Relaxed structures from a DFT study of one HF molecule in hydrogenated amorphous carbon (a-C:H) with 36% H (modelled as C96H54)

They can include metastable forms, forms that only their symmetry keeps from distorting, and reference structures, such as a clean host or a free molecule. Many lattices were held, and may come from another functional. Learned potentials proposed many of the starting structures, and made any amorphous part.

A cell of the film with one added HF (96 C, 1 F and 55 H atoms), relaxed in r2SCAN+rVV10:
152
Lattice="10.7473 0.3536 -0.4012 0.3643 10.5451 0.0131 -0.4098 0.0125 10.3852" pbc="T T T"
C 9.972 5.807 -0.062
H 1.186 2.845 0.005
C 3.367 7.913 0.174
C 0.417 7.994 0.196
C 9.772 10.345 0.168
H 3.519 2.21 0.315
H 5.829 2.452 0.324
C 6.386 5.5 0.261
C 7.703 5.814 0.252
C 8.067 8.332 0.373
H 1.208 4.968 0.467
H 10.529 1.613 0.565
H 3.822 3.918 0.631
H 2.605 6.031 0.763
C 10.289 8.081 0.752
C 6.654 8.753 0.783
C 5.447 6.586 0.89
C 9.708 1.04 1.015
H 8.825 1.696 0.976
C 8.263 6.942 1.041
C 9.251 9.125 0.988
C 9.778 6.73 1.125
H 3.23 8.245 1.209
H 6.681 9.729 1.284
H 4.634 6.094 1.433
C 6.189 7.625 1.784
H 4.199 1.339 2.203
C 7.513 7.117 2.302
C 8.882 9.346 2.43
C 9.998 0.812 2.518
C 10.311 6.293 2.472
H 1.635 1.871 2.59
H 3.531 3.709 2.724
H 0.324 5.161 2.811
H 4.871 9.08 2.791
H 7.42 6.199 2.895
H 9.817 1.782 2.997
C 5.529 8.236 3.032
H 5.83 2.833 3.143
C 9.336 10.396 3.135
C 1.762 0.965 3.195
H 10.59 3.852 3.23
C 8.036 8.252 3.164
C 0.708 0.136 3.322
C 4.373 1.244 3.282
H 1.267 7.021 3.294
F 2.188 7.262 3.321
H 5.097 0.432 3.412
H 4.412 5.821 3.388
H 8.037 3.802 3.48
H 7.777 2.018 3.564
H 4.914 7.527 3.595
C 3.947 3.679 3.739
C 10.008 6.718 3.74
C 4.994 2.551 3.797
C 6.735 8.671 3.844
H 1.21 9.775 3.93
C 3.046 0.907 4.018
C 4.648 4.969 4.011
H 1.861 3.347 4.126
C 10.076 3.932 4.177
C 9.064 7.781 4.158
C 8.731 3.922 4.303
C 7.685 1.382 4.428
C 8.649 10.735 4.416
H 3.475 10.44 4.462
C 2.78 3.333 4.724
C 10.689 6.152 4.914
C 5.565 5.033 4.977
C 6.824 9.205 5.054
C 2.937 1.894 5.24
H 6.139 5.943 5.159
C 5.455 2.47 5.262
H 2.259 5.29 5.271
C 9.208 8.52 5.286
H 0.816 1.469 5.386
C 10.65 4.634 5.388
C 6.752 1.658 5.533
C 8.21 9.66 5.49
C 8.35 4.203 5.677
H 5.963 9.388 5.695
H 6.374 0.684 5.782
C 2.478 4.37 5.823
H 0.459 8.831 5.785
C 5.739 3.874 5.904
C 1.691 1.508 6.042
C 10.564 8.486 5.959
C 4.273 1.833 6.074
C 0.3 6.706 6.238
H 4.466 0.766 6.262
C 9.47 4.568 6.349
H 10.103 10.804 6.316
H 1.821 0.501 6.475
C 7.17 3.787 6.521
C 1.21 3.961 6.58
H 3.66 5.854 6.737
C 7.379 2.265 6.89
C 3.457 4.811 6.962
C 8.217 10.092 7.035
C 1.504 2.507 7.138
H 5.264 6.655 7.133
C 4.761 4.034 7.159
C 8.871 1.832 7.33
H 7.393 5.745 7.252
C 9.547 10.865 7.261
C 4.242 2.581 7.443
C 0.779 6.287 7.483
H 8.304 9.113 7.52
C 9.836 2.719 7.667
C 7.159 4.758 7.678
C 9.624 4.248 7.822
C 1.167 4.915 7.8
C 7.076 10.755 7.822
C 6.478 1.541 7.927
C 0.002 8.425 7.865
C 2.812 2.461 7.99
C 5.7 4.814 8.209
C 5.348 6.312 8.171
C 10.383 9.891 8.161
C 0.539 2.108 8.306
C 2.608 4.832 8.315
H 2.776 1.44 8.409
C 0.569 7.229 8.429
H 6.45 10.075 8.382
H 0.742 1.063 8.572
C 5.149 2.009 8.578
C 8.307 4.429 8.642
H 6.214 6.85 8.565
H 4.703 1.063 8.92
C 0.217 4.4 8.902
H 8.12 3.419 9.031
C 4.171 6.654 9.003
C 2.525 3.441 9.084
C 3.004 6.013 9.13
H 5.781 8.693 9.057
C 0.998 3.149 9.356
C 5.734 4.299 9.672
H 7.8 8.294 9.672
C 10.578 9.823 9.69
H 6.708 3.845 9.778
C 8.408 5.314 9.845
C 4.95 2.987 9.86
C 0.718 6.886 9.856
H 2.644 8.733 9.883
H 8.569 10.651 9.856
C 5.259 8.755 10.013
H 4.644 9.662 9.982
C 0.122 5.396 10.092
C 3.466 3.157 10.239
C 2.192 6.668 10.241
C 4.376 7.539 10.186
H 0.714 10.079 10.35

A cell of the film with one added HF (96 C, 1 F and 55 H atoms), relaxed in r2SCAN+rVV10:
152
Lattice="10.7473 0.3536 -0.4012 0.3643 10.5451 0.0131 -0.4098 0.0125 10.3852" pbc="T T T"
C 9.976 5.81 -0.056
H 1.189 2.853 0.008
C 3.371 7.91 0.184
C 0.42 7.995 0.206
C 9.774 10.345 0.182
H 3.523 2.219 0.321
H 5.833 2.461 0.328
C 6.391 5.503 0.262
C 7.708 5.818 0.255
C 8.071 8.333 0.383
H 1.21 4.969 0.469
H 10.53 1.614 0.58
H 3.826 3.928 0.632
H 2.608 6.02 0.758
C 10.294 8.081 0.763
C 6.657 8.754 0.791
C 5.452 6.587 0.893
C 9.711 1.038 1.03
H 8.827 1.692 0.997
C 8.266 6.943 1.049
C 9.255 9.123 1.001
C 9.781 6.729 1.135
H 3.239 8.239 1.222
H 6.684 9.73 1.294
H 4.64 6.09 1.434
C 6.191 7.625 1.79
H 4.205 1.326 2.212
C 7.514 7.116 2.309
C 8.885 9.341 2.443
C 10.006 0.803 2.532
C 10.31 6.298 2.481
H 1.635 1.867 2.613
H 3.534 3.692 2.726
H 0.37 5.217 2.821
H 4.87 9.077 2.799
H 7.419 6.197 2.9
H 9.831 1.773 3.014
C 5.528 8.233 3.039
H 5.835 2.823 3.148
C 9.342 10.39 3.149
C 1.767 0.954 3.207
H 10.598 3.865 3.227
C 8.034 8.25 3.174
C 0.717 0.12 3.329
C 4.38 1.232 3.291
H 5.105 0.422 3.423
H 4.415 5.813 3.385
H 8.048 3.798 3.48
H 7.788 2.016 3.573
H 4.914 7.527 3.604
C 3.951 3.667 3.741
C 10.003 6.722 3.74
C 4.999 2.542 3.802
C 6.733 8.671 3.852
H 1.223 9.752 3.925
C 3.053 0.894 4.029
C 4.649 4.96 4.009
H 1.866 3.333 4.134
C 10.086 3.94 4.176
C 9.058 7.775 4.17
C 8.742 3.923 4.303
C 7.692 1.38 4.438
C 8.652 10.731 4.427
H 3.48 10.428 4.473
F 2.544 7.664 4.595
C 2.786 3.321 4.729
C 10.704 6.167 4.908
C 5.567 5.03 4.974
H 1.814 7.18 4.969
C 6.82 9.209 5.061
C 2.944 1.885 5.248
H 6.136 5.944 5.155
C 5.461 2.467 5.267
H 2.277 5.27 5.259
C 9.199 8.512 5.3
H 0.822 1.465 5.391
C 10.659 4.645 5.386
C 6.759 1.659 5.54
C 8.207 9.657 5.501
C 8.358 4.208 5.676
H 5.956 9.394 5.699
H 6.382 0.685 5.791
C 2.487 4.36 5.826
H 0.434 8.871 5.802
C 5.745 3.875 5.905
C 1.696 1.505 6.049
C 10.56 8.501 5.966
C 4.28 1.831 6.082
C 0.321 6.724 6.236
H 4.475 0.765 6.275
C 9.477 4.582 6.348
H 10.103 10.807 6.326
H 1.822 0.498 6.485
C 7.177 3.792 6.521
C 1.216 3.965 6.582
H 3.664 5.856 6.73
C 7.385 2.269 6.895
C 3.463 4.812 6.962
C 8.217 10.095 7.045
C 1.508 2.509 7.142
H 5.262 6.663 7.134
C 4.768 4.037 7.16
H 7.396 5.752 7.249
C 9.183 0.323 7.257
C 8.875 1.837 7.335
C 4.247 2.584 7.448
C 0.788 6.296 7.486
H 8.303 9.118 7.534
C 9.84 2.726 7.669
C 7.164 4.766 7.677
C 9.63 4.255 7.821
C 1.173 4.922 7.801
C 7.078 10.761 7.832
C 6.482 1.548 7.935
C 0.001 8.43 7.874
C 2.817 2.465 7.994
C 5.705 4.82 8.209
C 5.35 6.319 8.171
C 10.381 9.894 8.172
C 0.543 2.114 8.31
C 2.614 4.836 8.316
H 2.78 1.445 8.414
C 0.57 7.233 8.435
H 6.45 10.084 8.393
H 0.744 1.069 8.578
C 5.152 2.015 8.584
C 8.312 4.438 8.641
H 6.218 6.857 8.563
H 4.708 1.069 8.927
C 0.221 4.407 8.903
H 8.124 3.427 9.029
C 4.175 6.659 9.006
C 2.529 3.447 9.087
C 3.008 6.018 9.13
H 5.784 8.698 9.065
C 1.001 3.155 9.358
C 5.739 4.305 9.672
H 7.806 8.298 9.681
C 10.578 9.824 9.7
H 6.713 3.85 9.777
C 8.412 5.319 9.847
C 4.954 2.994 9.863
C 0.72 6.888 9.862
H 2.644 8.737 9.903
H 8.569 10.652 9.872
C 5.262 8.758 10.021
H 4.648 9.665 9.992
C 0.124 5.4 10.096
C 3.47 3.165 10.242
C 2.195 6.667 10.243
C 4.38 7.541 10.192
H 0.714 10.083 10.358

A cell of the film with one added HF (96 C, 1 F and 55 H atoms), relaxed in r2SCAN+rVV10:
152
Lattice="10.7473 0.3536 -0.4012 0.3643 10.5451 0.0131 -0.4098 0.0125 10.3852" pbc="T T T"
C 9.985 5.839 -0.077
H 1.199 2.877 -0.011
C 6.399 5.532 0.245
C 7.716 5.847 0.236
C 3.379 7.945 0.16
C 0.43 8.026 0.181
C 9.784 10.377 0.152
H 3.532 2.243 0.299
H 5.841 2.485 0.307
C 8.08 8.364 0.358
H 10.543 1.645 0.548
H 1.221 4.999 0.451
H 3.834 3.951 0.614
H 2.618 6.062 0.747
C 10.302 8.113 0.738
C 6.667 8.785 0.767
C 5.46 6.619 0.874
C 9.721 1.073 0.998
H 8.839 1.729 0.957
C 8.276 6.974 1.026
C 9.265 9.157 0.973
C 9.79 6.761 1.11
H 3.244 8.277 1.195
H 6.695 9.762 1.269
H 4.647 6.126 1.417
C 6.202 7.657 1.768
H 4.212 1.373 2.186
C 7.526 7.149 2.286
C 8.895 9.378 2.414
C 10.009 0.847 2.502
C 10.324 6.327 2.457
H 1.654 1.902 2.563
H 3.544 3.742 2.708
H 0.344 5.202 2.796
H 4.884 9.113 2.775
H 7.432 6.232 2.88
H 9.825 1.817 2.979
C 5.541 8.268 3.016
H 5.842 2.867 3.127
C 8.049 8.285 3.148
C 9.349 10.43 3.119
C 1.775 1.001 3.175
H 10.604 3.882 3.213
C 0.719 0.176 3.31
C 4.386 1.277 3.265
H 1.262 7.11 3.303
H 5.11 0.465 3.396
H 4.421 5.856 3.374
F 2.179 7.355 3.353
H 7.787 2.05 3.547
H 8.05 3.833 3.464
H 4.926 7.56 3.579
C 3.959 3.712 3.723
C 10.019 6.75 3.724
C 5.006 2.585 3.78
C 6.748 8.704 3.828
H 1.22 9.822 3.928
C 3.058 0.941 4
C 4.66 5.003 3.995
H 1.873 3.379 4.11
C 9.076 7.813 4.143
C 10.089 3.964 4.161
C 8.744 3.954 4.286
C 7.697 1.415 4.412
H 3.486 10.474 4.443
C 8.662 10.767 4.4
C 2.792 3.366 4.707
C 10.702 6.184 4.899
C 5.577 5.066 4.96
C 6.836 9.238 5.038
H 6.151 5.977 5.143
C 2.95 1.927 5.223
C 5.468 2.503 5.245
H 2.272 5.323 5.255
C 9.22 8.552 5.27
H 0.828 1.502 5.37
C 10.663 4.666 5.372
C 6.765 1.692 5.516
C 8.223 9.692 5.475
C 8.363 4.236 5.661
H 5.975 9.421 5.679
H 6.387 0.717 5.766
C 2.491 4.403 5.807
H 0.472 8.863 5.769
C 5.752 3.908 5.888
C 10.577 8.519 5.942
C 1.704 1.541 6.025
C 4.286 1.866 6.057
H 4.478 0.799 6.245
C 0.313 6.739 6.222
C 9.483 4.6 6.332
H 10.116 10.836 6.301
H 1.834 0.533 6.458
C 7.183 3.82 6.504
C 1.223 3.994 6.564
H 3.673 5.888 6.721
C 7.392 2.298 6.873
C 3.469 4.844 6.945
C 8.23 10.125 7.019
C 1.517 2.54 7.122
C 4.774 4.068 7.142
H 5.276 6.689 7.117
C 9.196 0.352 7.232
H 7.406 5.778 7.235
C 8.884 1.864 7.313
C 4.255 2.614 7.426
C 0.79 6.319 7.467
H 8.316 9.146 7.505
C 9.848 2.752 7.65
C 7.172 4.792 7.662
C 6.724 0.243 7.793
C 9.637 4.28 7.806
C 1.18 4.948 7.784
C 0.015 8.458 7.849
C 6.491 1.574 7.911
C 2.825 2.494 7.973
C 10.396 9.923 8.145
C 5.712 4.847 8.193
C 5.36 6.346 8.155
C 0.552 2.141 8.29
C 2.621 4.865 8.299
H 2.789 1.473 8.392
C 0.581 7.261 8.414
H 6.462 10.108 8.366
H 6.227 6.883 8.549
H 0.754 1.096 8.555
C 5.161 2.042 8.561
C 8.32 4.462 8.626
H 4.716 1.096 8.903
C 0.23 4.432 8.886
H 8.132 3.452 9.014
C 4.183 6.687 8.987
H 5.793 8.726 9.041
C 2.538 3.474 9.068
C 3.017 6.046 9.114
C 1.01 3.181 9.34
C 5.747 4.332 9.655
H 7.814 8.327 9.656
C 10.59 9.854 9.674
C 4.962 3.02 9.843
H 6.721 3.878 9.761
C 8.421 5.346 9.829
C 0.73 6.918 9.841
H 8.581 10.682 9.841
H 2.656 8.766 9.87
C 5.272 8.788 9.997
H 4.658 9.695 9.967
C 0.134 5.428 10.077
C 3.479 3.19 10.222
C 2.205 6.7 10.225
C 4.389 7.571 10.17
H 0.726 10.111 10.335

A cell of the film with one added HF (96 C, 1 F and 55 H atoms), relaxed in r2SCAN+rVV10:
152
Lattice="10.7473 0.3536 -0.4012 0.3643 10.5451 0.0131 -0.4098 0.0125 10.3852" pbc="T T T"
C 3.879 3.157 -0.132
H 1.19 2.83 0.018
C 9.971 5.791 -0.047
C 3.364 7.881 0.189
C 0.411 7.977 0.209
C 9.76 10.324 0.182
H 5.825 2.447 0.339
C 6.388 5.483 0.271
C 7.704 5.798 0.264
H 3.521 2.242 0.352
C 8.063 8.313 0.387
H 1.203 4.949 0.478
H 10.514 1.598 0.574
H 3.836 3.959 0.619
F 2.643 0.286 0.709
H 2.601 5.99 0.761
C 10.288 8.062 0.768
C 6.65 8.734 0.793
C 5.447 6.567 0.898
C 9.702 1.017 1.03
H 8.817 1.669 1.011
C 9.246 9.104 1.004
C 9.776 6.712 1.143
C 8.261 6.924 1.055
H 3.237 8.208 1.228
H 6.675 9.711 1.294
H 4.634 6.069 1.438
H 2.193 0.273 1.56
C 6.185 7.607 1.793
H 4.206 1.328 2.222
C 7.507 7.099 2.314
C 8.879 9.322 2.446
C 10.004 0.778 2.533
C 10.304 6.28 2.489
H 3.537 3.689 2.736
H 1.558 1.914 2.757
H 0.368 5.202 2.826
H 4.877 9.076 2.785
H 7.414 6.181 2.907
H 9.851 1.75 3.019
C 5.523 8.226 3.037
C 1.752 0.953 3.248
H 5.832 2.816 3.161
H 10.583 3.865 3.231
C 8.028 8.233 3.178
C 9.337 10.37 3.154
C 0.716 0.081 3.305
C 4.378 1.232 3.299
H 5.1 0.419 3.431
H 4.45 5.796 3.375
H 8.04 3.788 3.488
H 7.781 2.001 3.579
H 4.905 7.521 3.603
C 9.997 6.699 3.749
C 4.997 2.537 3.815
C 3.95 3.663 3.753
H 1.242 9.66 3.806
C 6.728 8.658 3.853
C 3.055 0.892 4.045
C 4.656 4.952 4.02
H 1.863 3.342 4.145
C 10.079 3.918 4.186
C 9.051 7.755 4.175
C 8.733 3.904 4.313
C 7.686 1.365 4.442
C 8.646 10.715 4.431
H 3.49 10.426 4.489
C 2.783 3.321 4.739
C 10.691 6.141 4.919
C 5.57 5.018 4.989
C 6.814 9.194 5.063
H 6.152 5.924 5.164
C 2.939 1.883 5.26
C 5.457 2.457 5.278
H 2.254 5.273 5.285
C 9.195 8.494 5.302
H 0.812 1.46 5.406
C 10.651 4.62 5.397
C 6.754 1.645 5.548
C 8.202 9.64 5.504
C 8.351 4.185 5.686
H 5.952 9.38 5.702
H 6.375 0.671 5.796
C 2.48 4.356 5.837
H 0.442 8.829 5.796
C 5.74 3.861 5.919
C 10.557 8.472 5.967
C 1.691 1.494 6.059
C 4.276 1.821 6.093
C 0.303 6.694 6.244
H 4.468 0.754 6.282
H 10.092 10.786 6.328
C 9.472 4.551 6.357
H 1.82 0.487 6.491
C 7.172 3.773 6.533
C 1.21 3.946 6.591
H 3.66 5.842 6.749
C 7.379 2.251 6.905
C 3.457 4.798 6.973
C 8.206 10.076 7.048
H 5.267 6.644 7.144
C 1.504 2.493 7.155
C 4.762 4.022 7.172
C 8.869 1.816 7.345
H 7.396 5.733 7.26
C 9.537 10.847 7.274
C 4.242 2.57 7.46
C 0.775 6.273 7.492
H 8.292 9.098 7.534
C 9.836 2.703 7.68
C 7.161 4.747 7.688
C 9.625 4.232 7.832
C 1.165 4.902 7.809
C 7.067 10.742 7.835
C 6.475 1.529 7.943
C -0.007 8.408 7.874
C 2.813 2.448 8.007
C 5.702 4.803 8.22
C 5.348 6.3 8.182
C 10.366 9.869 8.171
C 0.54 2.093 8.323
C 2.605 4.819 8.323
H 2.777 1.43 8.431
C 0.562 7.212 8.44
H 6.439 10.064 8.396
H 0.747 1.051 8.594
C 5.147 1.999 8.595
H 6.213 6.838 8.578
C 8.308 4.416 8.651
H 4.7 1.056 8.942
C 0.215 4.386 8.912
H 8.119 3.406 9.038
C 4.168 6.638 9.012
C 2.525 3.433 9.097
C 3.001 5.998 9.136
H 5.773 8.677 9.068
C 0.998 3.136 9.369
C 5.739 4.287 9.681
H 7.8 8.276 9.686
C 10.56 9.804 9.696
H 6.713 3.832 9.786
C 4.95 2.983 9.873
C 8.407 5.299 9.857
C 0.713 6.868 9.867
H 2.635 8.712 9.92
H 8.551 10.634 9.879
C 5.252 8.739 10.025
H 4.634 9.642 10.002
C 0.118 5.38 10.104
C 2.188 6.642 10.248
C 4.373 7.518 10.198
H 0.694 10.062 10.337

A cell of the film with one added HF (96 C, 1 F and 55 H atoms), relaxed in r2SCAN+rVV10:
152
Lattice="10.3163 0.1272 0.0438 0.1271 10.4999 -0.0639 0.0438 -0.0637 10.2282" pbc="T T T"
C 4.462 6.598 0.025
C 3.816 0.315 0.067
C 6.371 8.511 0.087
C 8.228 10.038 0.132
C 5.031 4.1 0.248
C 9.692 10.387 0.233
H 9.626 0.962 0.444
H 6.413 1.632 0.546
H 3.889 7.4 0.495
C 0.978 8.393 0.737
C 2.276 9.204 0.843
H 8.823 2.924 0.912
C 4.758 0.364 1.03
H 3.823 2.564 0.959
C 4.48 5.415 0.973
C 8.821 6.755 1.044
C 7.799 5.58 1.215
C 5.625 1.603 1.297
C 4.808 2.923 1.271
C 2.981 5.207 1.302
C 10.183 6.312 1.413
C 6.547 6.437 1.433
C 0.977 6.96 1.393
H 0.259 1.743 1.522
C 10.224 9.575 1.455
C 6.494 9.002 1.56
C 7.785 9.939 1.594
H 7.245 3.027 1.651
H 0.284 4.084 1.687
C 5.153 9.669 1.81
C 8.309 3.09 1.865
C 5.347 5.834 2.077
C 2.183 6.378 2.078
C 10.039 5.034 2.199
C 8.442 7.659 2.197
C 8.921 9.065 2.159
C 2.734 9.546 2.196
H 2.33 3.274 2.318
C 8.484 4.584 2.298
H 2.89 7.183 2.268
C 6.928 7.686 2.258
C 3.048 4.096 2.446
H 4.849 6.727 2.439
C 10.239 1.494 2.534
C 4.123 9.141 2.484
C 7.587 0.681 2.631
C 6.253 1.349 2.63
C 4.46 3.533 2.649
C 0.465 10.383 2.603
C 8.702 1.87 2.787
C 1.872 10.113 3.043
H 8.819 7.189 3.107
H 0.498 1.942 3.215
C 5.27 4.824 3.232
H 4.296 8.303 3.154
H 8.988 9.298 3.216
H 6.568 7.609 3.295
C 0.345 5.211 3.523
C 1.756 5.813 3.482
H 7.674 0.175 3.596
H 10.236 10.218 3.554
C 5.586 1.624 3.769
C 4.427 2.514 3.763
C 7.99 4.699 3.789
C 2.831 4.805 3.804
H 4.047 6.539 3.849
H 10.04 6.144 3.97
C 4.189 5.498 4.141
H 8.179 5.725 4.08
H 6.409 3.372 4.233
C 6.468 4.449 4.192
H 1.77 6.645 4.19
C 8.655 2.243 4.314
C 0.12 4.021 4.379
C 2.291 10.29 4.485
H 3.21 0.107 4.553
C 8.966 3.765 4.616
H 9.487 1.67 4.752
C 3.55 2.647 4.778
C 2.548 3.768 4.883
H 6.321 0.105 5.038
H 1.575 0.585 5.024
C 1.117 3.349 4.958
C 6.205 1.189 5.075
H 4.174 8.412 5.194
H 8.882 8.724 5.201
C 7.487 1.946 5.294
C 2.159 9.023 5.281
H 9.122 6.562 5.402
C 4.748 5.53 5.533
H 7.274 9.398 5.512
H 3.588 1.969 5.628
H 0.905 2.483 5.586
C 5.957 4.926 5.618
C 3.179 8.19 5.586
H 1.164 8.78 5.662
H 5.549 1.404 5.923
H 2.76 4.245 5.86
C 8.262 6.41 6.043
C 8.088 8.821 5.95
C 8.699 3.822 6.128
C 7.651 2.744 6.35
C 7.595 7.49 6.419
H 1.037 5.478 6.479
C 3.094 7.11 6.555
H 9.622 3.555 6.653
C 4.005 6.08 6.667
C 8.146 5.129 6.772
C 6.621 4.731 6.997
H 8.606 10.531 7.248
C 0.918 6.232 7.252
H 5.707 8.003 7.329
C 8.548 9.437 7.267
C 6.803 3.273 7.388
C 1.92 7.173 7.464
H 9.534 9.041 7.518
C 6.715 7.705 7.648
H 4.012 4.292 7.804
C 4.275 5.353 7.972
H 2.523 10.033 7.96
C 8.913 5.47 8.067
C 10.08 6.427 8.06
H 3.795 8.879 8.245
C 7.458 8.952 8.245
C 5.87 5.3 8.258
H 6.73 9.773 8.299
H 9.324 4.529 8.457
C 1.816 8.101 8.521
C 2.816 9.205 8.63
C 6.643 3.04 8.694
C 6.591 6.553 8.718
H 6.958 2.102 9.141
C 7.968 6.059 9.118
C 10.004 7.32 9.128
C 3.603 5.791 9.262
C 6.28 4.269 9.506
H 1.969 4.388 9.542
C 0.792 7.964 9.471
H 10.293 10.118 9.543
H 3.812 1.079 9.578
F 1.411 1.858 9.642
H 4.332 3.766 9.733
C 7.818 8.639 9.694
C 8.687 7.262 9.841
H 5.738 9.11 9.775
H 7.607 0.255 9.872
H 8.417 4.127 9.929
H 1.684 1.026 9.997
C 2.676 5.085 9.989
C 2.998 9.688 10.026
C 7.656 4.889 10.068
C 5.987 6.992 10.15

A cell of the film with one added HF (96 C, 1 F and 55 H atoms), relaxed in r2SCAN+rVV10:
152
Lattice="10.3163 0.1272 0.0438 0.1271 10.4999 -0.0639 0.0438 -0.0637 10.2282" pbc="T T T"
C 4.462 6.595 0.024
C 3.782 0.322 0.092
C 6.369 8.512 0.088
C 8.232 10.039 0.13
C 5.034 4.099 0.25
C 9.7 10.384 0.234
H 9.638 0.96 0.443
H 6.406 1.628 0.545
H 3.887 7.398 0.49
C 0.979 8.387 0.74
H 8.819 2.925 0.911
C 2.281 9.183 0.851
C 4.747 0.365 1.032
H 3.824 2.567 0.964
C 4.481 5.414 0.973
C 8.821 6.755 1.043
C 7.799 5.58 1.214
C 5.62 1.602 1.299
C 4.81 2.924 1.274
C 2.982 5.204 1.303
C 10.182 6.308 1.41
C 6.547 6.437 1.433
C 0.975 6.955 1.39
H 0.273 1.73 1.516
C 10.227 9.572 1.457
C 6.495 9.002 1.559
C 7.787 9.939 1.591
H 7.245 3.024 1.654
H 0.283 4.08 1.694
C 5.153 9.669 1.808
C 8.309 3.089 1.866
C 5.347 5.834 2.077
C 2.183 6.376 2.075
C 10.038 5.033 2.2
C 8.442 7.659 2.196
C 8.922 9.064 2.158
C 2.736 9.532 2.203
H 2.334 3.273 2.326
C 8.483 4.583 2.299
H 2.888 7.183 2.261
C 6.929 7.687 2.257
C 3.05 4.096 2.45
H 4.848 6.728 2.437
C 10.246 1.491 2.532
C 4.129 9.139 2.49
C 7.588 0.682 2.628
C 6.253 1.349 2.629
C 0.471 10.38 2.605
C 4.462 3.534 2.652
C 8.707 1.869 2.784
C 1.878 10.108 3.047
H 8.82 7.188 3.105
H 0.505 1.942 3.211
C 5.271 4.825 3.233
H 4.311 8.303 3.161
H 8.987 9.299 3.215
H 6.568 7.609 3.293
C 0.345 5.213 3.523
C 1.757 5.814 3.481
H 7.676 0.175 3.593
H 10.238 10.219 3.555
C 5.589 1.624 3.77
C 4.43 2.515 3.765
C 7.991 4.698 3.79
C 2.833 4.807 3.805
H 4.049 6.542 3.85
H 10.041 6.149 3.968
C 4.191 5.501 4.142
H 8.181 5.726 4.079
H 6.41 3.372 4.232
C 6.469 4.449 4.193
H 1.772 6.649 4.187
C 8.661 2.243 4.312
C 0.122 4.023 4.378
C 2.298 10.295 4.488
H 3.218 0.107 4.552
C 8.969 3.765 4.616
H 9.497 1.675 4.751
C 3.551 2.648 4.779
C 2.548 3.77 4.883
H 6.319 0.103 5.039
H 1.586 0.589 5.03
C 1.118 3.347 4.955
C 6.208 1.187 5.075
H 4.18 8.415 5.2
H 8.909 8.713 5.217
C 7.494 1.942 5.294
C 2.167 9.031 5.287
H 9.129 6.555 5.405
C 4.75 5.531 5.534
H 7.289 9.379 5.475
H 3.583 1.968 5.628
H 0.907 2.481 5.581
C 5.958 4.924 5.619
C 3.185 8.195 5.592
H 1.171 8.787 5.667
H 5.553 1.406 5.924
H 2.758 4.245 5.86
C 8.095 8.814 5.943
C 8.268 6.405 6.045
C 8.704 3.819 6.128
C 7.657 2.74 6.351
C 7.603 7.486 6.421
H 1.042 5.479 6.48
H 9.628 3.549 6.65
C 3.098 7.113 6.559
C 4.007 6.081 6.668
C 8.149 5.125 6.772
C 6.623 4.728 6.996
H 8.35 0.059 7.281
F 0.417 0.96 7.313
C 0.921 6.235 7.252
H 5.705 7.992 7.319
C 8.514 9.459 7.261
H 10.013 0.486 7.411
C 6.807 3.269 7.389
C 1.922 7.176 7.466
H 9.515 9.103 7.533
C 6.713 7.701 7.645
H 4.014 4.288 7.8
C 4.277 5.349 7.971
H 2.503 10.05 7.991
C 8.915 5.471 8.066
C 10.08 6.43 8.057
H 3.788 8.896 8.242
C 7.44 8.952 8.247
C 5.872 5.296 8.258
H 6.704 9.764 8.31
H 9.328 4.53 8.456
C 1.816 8.105 8.523
C 2.811 9.213 8.642
C 6.647 3.038 8.695
C 6.591 6.551 8.717
H 6.959 2.1 9.145
C 7.969 6.059 9.117
C 10.002 7.324 9.125
C 3.605 5.786 9.261
C 6.283 4.268 9.506
H 1.963 4.393 9.537
C 0.791 7.965 9.472
H 3.723 1.103 9.629
H 10.319 10.115 9.557
H 4.338 3.764 9.733
C 7.816 8.64 9.692
C 8.686 7.263 9.839
H 5.731 9.11 9.781
H 7.611 0.258 9.872
H 8.419 4.128 9.929
C 2.678 5.081 9.99
C 2.997 9.672 10.042
C 7.658 4.889 10.067
C 5.987 6.991 10.149
